Relaxed structures from a DFT study of these cases:
- a full inhibitor layer of acetic acid (bound by AcOH + OH* → C2H3O2* + H2O) on amorphous Al2O3 with 7.2 OH per nm²
- an inhibitor layer of acetic acid (bound by AcOH + OH* → C2H3O2* + H2O) on amorphous Al2O3 with 7.2 OH per nm²

They can include metastable forms and reference structures, such as a clean host or a free molecule. Learned potentials proposed many of the starting structures, and made any amorphous part.

A slab (Al36H14O61), relaxed in r2SCAN+rVV10 with the first 52 atoms held:
111
Lattice="10.3634 0 0 -0.0736 10.699 0 0 0 30" pbc="T T F"
H 0.559 4.656 6
H 9.607 0.713 6.199
H 5.632 10.403 6.731
O 0.467 5.129 6.829
O 9.748 10.666 6.761
H 9.216 6.821 7.071
O 5.081 10.394 7.52
H 5.85 3.325 7.611
H 1.074 0.032 7.696
O 8.667 6.339 7.703
O 9.895 2.857 7.856
O 7.309 9.059 7.923
O 7.394 1.112 8.008
O 5.21 2.731 8.013
O 2.407 3.369 8.13
Al 9.449 4.684 8.081
Al 1.776 5.05 8.104
O 2.843 6.349 8.106
Al 8.641 10.293 8.097
O 1.708 0.529 8.281
Al 1.059 2.227 8.485
Al 5.694 1.061 8.626
O 7.882 4.029 8.639
O 9.609 8.793 8.656
Al 8.473 2.212 8.85
Al 5.698 9.097 8.78
Al 8.071 7.672 8.858
O 3.776 9.044 9.201
Al 3.864 3.176 9.336
O 0.419 4.942 9.326
O 9.387 0.712 9.424
Al 3.141 7.388 9.432
O 4.031 1.361 9.509
O 6.329 7.542 9.528
Al 2.936 10.63 9.5
O 5.972 10.427 9.972
Al 6.879 4.149 10.114
O 0.801 2.328 10.245
O 5.134 4.168 10.174
Al 10.305 8.272 10.16
O 1.593 7.613 10.329
O 9.011 7.104 10.36
O 7.605 2.534 10.503
O 2.728 4.054 10.619
Al 0.226 0.58 10.739
O 4.096 6.629 10.674
Al 0.954 4.024 10.781
O 1.936 10.629 10.955
O 7.274 5.504 11.122
Al 5.875 6.843 11.183
O 9.971 9.604 11.252
Al 4.009 4.947 11.604
Al 5.877 10.121 11.641
Al 8.894 5.927 11.706
O 10.07 4.554 11.959
Al 8.004 1.817 12.093
Al 1.992 7.278 12.08
O 9.726 1.316 12.2
O 6.365 8.452 12.194
O 4.379 10.545 12.5
O 6.869 0.554 12.585
O 2.479 5.653 12.566
O 5.236 5.974 12.619
O 0.284 7.435 12.672
Al 2.545 10.401 12.686
O 4.49 3.603 12.811
Al 10.099 9.139 12.902
O 2.749 8.532 13.067
O 7.603 3.119 13.178
O 2.298 1.444 13.296
O 8.628 5.928 13.514
O 0.888 10.242 13.526
Al 0.369 1.227 13.716
Al 3.503 2.549 13.798
Al 6.011 3.341 13.813
Al 9.705 4.348 13.835
Al 7.072 8.514 13.872
Al 5.359 0.233 14.038
O 8.821 8.611 13.954
Al 2.26 5.396 14.297
Al 5.145 6.152 14.322
O 0.224 2.889 14.367
O 5.055 1.912 14.497
Al 9.957 7.051 14.458
O 0.561 5.526 14.555
H 1.611 3.337 14.826
O 2.576 3.714 14.802
O 6.5 7.151 14.803
O 6.616 9.987 14.793
O 9.403 0.845 14.926
O 6.039 4.726 14.934
O 3.501 6.551 14.883
Al 2.855 8.345 14.934
O 3.886 9.998 14.906
Al 7.656 5.632 15.102
O 0.996 8.051 15.178
O 8.651 4.157 15.356
Al 8.024 10.663 15.686
Al 9.239 2.508 15.781
O 8.861 6.762 15.944
H 3.908 10.064 15.877
H 0.863 8.331 16.092
O 7.6 1.602 16.299
H 8.564 7.607 16.345
O 3.04 8.595 16.69
O 8.417 9.421 16.835
H 7.08 1.838 17.067
O 10.122 2.419 17.261
H 3.115 7.844 17.277
H 0.157 3.201 17.636
H 8.974 9.653 17.58

A slab (Al36C10H24O66), relaxed in r2SCAN+rVV10 with the first 52 atoms held:
136
Lattice="10.3634 0 0 -0.0736 10.699 0 0 0 30" pbc="T T F"
H 0.559 4.656 6
H 9.607 0.713 6.199
H 5.632 10.403 6.731
O 0.467 5.129 6.829
O 9.748 10.666 6.761
H 9.216 6.821 7.071
O 5.081 10.394 7.52
H 5.85 3.325 7.611
H 1.074 0.032 7.696
O 8.667 6.339 7.703
O 9.895 2.857 7.856
O 7.309 9.059 7.923
O 7.394 1.112 8.008
O 5.21 2.731 8.013
O 2.407 3.369 8.13
Al 9.449 4.684 8.081
Al 1.776 5.05 8.104
O 2.843 6.349 8.106
Al 8.641 10.293 8.097
O 1.708 0.529 8.281
Al 1.059 2.227 8.485
Al 5.694 1.061 8.626
O 7.882 4.029 8.639
O 9.609 8.793 8.656
Al 8.473 2.212 8.85
Al 5.698 9.097 8.78
Al 8.071 7.672 8.858
O 3.776 9.044 9.201
Al 3.864 3.176 9.336
O 0.419 4.942 9.326
O 9.387 0.712 9.424
Al 3.141 7.388 9.432
O 4.031 1.361 9.509
O 6.329 7.542 9.528
Al 2.936 10.63 9.5
O 5.972 10.427 9.972
Al 6.879 4.149 10.114
O 0.801 2.328 10.245
O 5.134 4.168 10.174
Al 10.305 8.272 10.16
O 1.593 7.613 10.329
O 9.011 7.104 10.36
O 7.605 2.534 10.503
O 2.728 4.054 10.619
Al 0.226 0.58 10.739
O 4.096 6.629 10.674
Al 0.954 4.024 10.781
O 1.936 10.629 10.955
O 7.274 5.504 11.122
Al 5.875 6.843 11.183
O 9.971 9.604 11.252
Al 4.009 4.947 11.604
Al 5.879 10.164 11.637
Al 8.892 5.908 11.673
O 10.041 4.529 11.908
Al 8.046 1.872 12.093
Al 1.999 7.296 12.115
O 6.381 8.496 12.138
O 9.722 1.274 12.229
O 4.421 10.614 12.547
O 6.852 0.658 12.564
O 2.447 5.638 12.574
O 5.266 5.944 12.622
O 0.328 7.482 12.745
Al 2.57 10.434 12.703
O 4.532 3.597 12.772
Al 10.072 9.136 12.922
O 2.883 8.565 13.036
O 7.706 3.217 13.187
O 2.355 1.454 13.377
O 8.596 5.922 13.422
O 0.882 10.246 13.54
Al 0.415 1.255 13.724
Al 6.072 3.488 13.755
Al 9.496 4.305 13.778
Al 3.565 2.594 13.85
Al 6.939 8.569 13.862
O 8.723 8.586 13.939
Al 5.532 0.401 14.008
O 0.155 2.914 14.223
Al 2.138 5.359 14.305
Al 5.082 6.136 14.318
Al 9.7 6.957 14.431
O 5.19 2.045 14.523
O 0.442 5.521 14.613
O 5.527 7.802 14.655
Al 3.658 8.345 14.677
O 6.778 10.122 14.751
O 2.878 3.845 14.901
O 3.419 6.493 14.857
O 6.108 4.847 14.963
O 4.108 10.146 14.958
O 9.501 0.901 15.192
O 0.516 8.035 15.431
O 8.721 4.009 15.496
O 8.389 6.721 15.832
Al 8.139 10.58 15.773
Al 9.729 2.587 15.883
H 2.828 3.735 15.939
H 3.889 10.415 15.855
Al 7.552 5.155 16.006
O 2.537 8.556 16.141
C 1.393 8.027 16.327
H 8.31 7.495 16.424
O 0.908 2.635 16.772
O 7.241 0.885 16.94
O 8.439 9.198 16.895
O 2.7 3.736 17.409
O 8.738 2.425 17.506
O 6.802 5.092 17.612
C 1.137 7.381 17.649
C 7.711 1.76 17.746
C 1.594 3.231 17.678
H 0.175 6.875 17.672
H 1.937 6.661 17.837
C 8.905 9.505 18.105
O 9.593 10.489 18.302
H 1.192 8.138 18.434
C 7.481 5.253 18.724
H 6.025 2.51 18.757
O 8.699 5.346 18.762
C 6.952 1.989 19.009
H 8.76 7.546 18.974
C 1.032 3.288 19.063
H 0.173 3.965 19.058
H 7.376 8.591 19.246
C 8.467 8.573 19.192
H 0.655 2.303 19.341
H 6.681 1.032 19.453
H 7.534 2.588 19.704
H 1.779 3.642 19.769
H 5.735 4.736 19.876
C 6.621 5.363 19.954
H 6.276 6.398 20.031
H 8.89 8.883 20.144
H 7.198 5.128 20.845
